Relaxed structures from a DFT study of the etch step (*O)2SiF2 + HF(g) → (*O)SiF3 + *OH (HF breaking the Si-O back bond) on α-quartz SiO2(0001) with 9.7 geminal silanols per nm²

They can include metastable forms and reference structures, such as a clean host or a free molecule. Learned potentials proposed many of the starting structures, and made any amorphous part.

A slab (F3H27O82Si35), relaxed in r2SCAN+rVV10 with the first 56 atoms held:
147
Lattice="12.8783 0 0 -6.4392 11.153 0 0 0 25" pbc="T T F"
O 4.898 0.035 6
H 0.004 0.703 6.009
O 0.299 1.628 6
H 8.283 2.296 6.009
O 8.578 3.221 6
H 3.683 3.89 6.009
O 3.978 4.815 6
H -0.916 5.483 6.009
O -0.621 6.408 6
H 7.363 7.076 6.009
O 7.658 8.001 6
H 2.764 8.669 6.009
O 3.058 9.595 6
H -1.836 10.263 6.009
H 6.634 0.006 6.192
H 2.035 1.599 6.192
H 10.314 3.192 6.192
H 5.714 4.786 6.192
H 1.115 6.379 6.192
H -3.484 7.972 6.192
H 4.794 9.565 6.192
O 7.541 0.274 6.441
O 2.942 1.867 6.441
O -1.658 3.46 6.441
O 6.621 5.053 6.441
O 2.022 6.647 6.441
O -2.578 8.24 6.441
O 5.701 9.833 6.441
Si 4.106 0.968 7.098
Si -0.493 2.562 7.098
Si 7.786 4.155 7.098
Si 3.187 5.748 7.098
Si -1.413 7.341 7.098
Si 6.866 8.935 7.098
Si 2.267 10.528 7.098
O 9.677 0.513 7.697
O 5.077 2.107 7.697
O 0.478 3.7 7.697
O 8.757 5.293 7.697
O 4.157 6.887 7.697
O -0.442 8.48 7.697
O -5.042 10.073 7.697
O -0.869 1.538 8.291
O 7.41 3.131 8.291
O 2.81 4.724 8.291
O -1.789 6.317 8.291
O 6.49 7.911 8.291
O 1.891 9.504 8.291
O -2.709 11.097 8.291
Si 10.744 0.739 8.89
Si 6.144 2.333 8.89
Si 1.545 3.926 8.89
Si -3.054 5.519 8.89
Si 5.225 7.113 8.89
Si 0.625 8.706 8.89
Si -3.974 10.299 8.89
O 6.661 0.916 9.456
O 2.033 2.52 9.523
O 10.288 4.108 9.505
O 5.685 5.686 9.477
O 1.07 7.28 9.492
O -3.474 8.881 9.457
O 4.792 10.485 9.508
O 10.039 1.577 10.079
O 5.462 3.159 10.094
O 0.828 4.752 10.076
O 9.138 6.381 10.088
O 4.559 7.953 10.1
O -0.057 9.541 10.086
O -4.643 11.128 10.105
Si 1.739 1.466 10.718
Si 9.998 3.061 10.704
Si 5.408 4.657 10.691
Si 0.774 6.237 10.689
Si -3.751 7.88 10.691
Si 4.509 9.445 10.713
Si -0.089 11.043 10.66
O 4.878 0.138 11.263
O 0.265 1.659 11.345
O 3.939 4.85 11.339
O 8.542 3.282 11.371
O -0.672 6.429 11.382
O 7.712 8.204 11.391
O 3.04 9.657 11.355
O 7.448 0.097 11.826
O -1.743 3.264 11.832
O 6.545 4.918 11.809
O 1.905 6.454 11.818
O -2.608 8.118 11.806
O 2.838 1.653 11.897
O 5.622 9.669 11.87
Si 4.214 1.02 12.443
Si -0.445 2.568 12.481
Si 7.846 4.24 12.478
Si 3.209 5.766 12.454
Si -1.355 7.387 12.494
Si 2.327 10.586 12.471
Si 6.885 8.944 12.56
O 5.264 2.165 12.903
O 9.801 0.554 12.975
O 0.628 3.664 12.978
O 8.932 5.325 12.97
O 4.227 6.881 12.979
O -0.258 8.469 12.986
O -5.083 9.996 13.42
O 3.896 0.107 13.749
O 6.448 7.892 13.686
O -0.858 1.705 13.778
O 7.382 3.425 13.797
O 2.785 4.926 13.767
O -1.839 6.614 13.824
O 1.897 9.723 13.775
H -1.884 10.605 14.011
Si 6.148 2.477 14.231
Si 10.745 0.835 14.273
Si 1.526 4.052 14.265
Si -3.038 5.618 14.291
Si 5.165 7.129 14.279
Si 0.667 8.81 14.268
O -2.177 4.353 14.844
O 6.937 1.22 14.886
O 4.964 10.689 14.937
O 2.286 2.83 15.011
O 5.835 5.854 14.994
O 1.331 7.566 15.043
Si -4.685 9.964 14.975
H 10.291 3.509 15.124
H 0.944 6.668 15.149
H 6.515 0.405 15.201
H 4.22 3.056 15.235
H -0.368 4.767 15.203
O 0.591 4.964 15.247
H 5.417 5.001 15.213
F -3.28 9.293 15.239
H 4.553 9.834 15.16
H 8.909 1.622 15.272
O 9.869 1.776 15.289
H 1.861 2.002 15.258
O 5.175 3.247 15.293
H 7.957 6.219 15.347
H 3.344 7.89 15.308
O 4.298 8.074 15.297
O -0.252 9.763 15.259
O 8.918 6.297 15.426
F 1.762 0.266 15.584
H -0.901 9.327 15.821
F 7.218 9.165 15.905
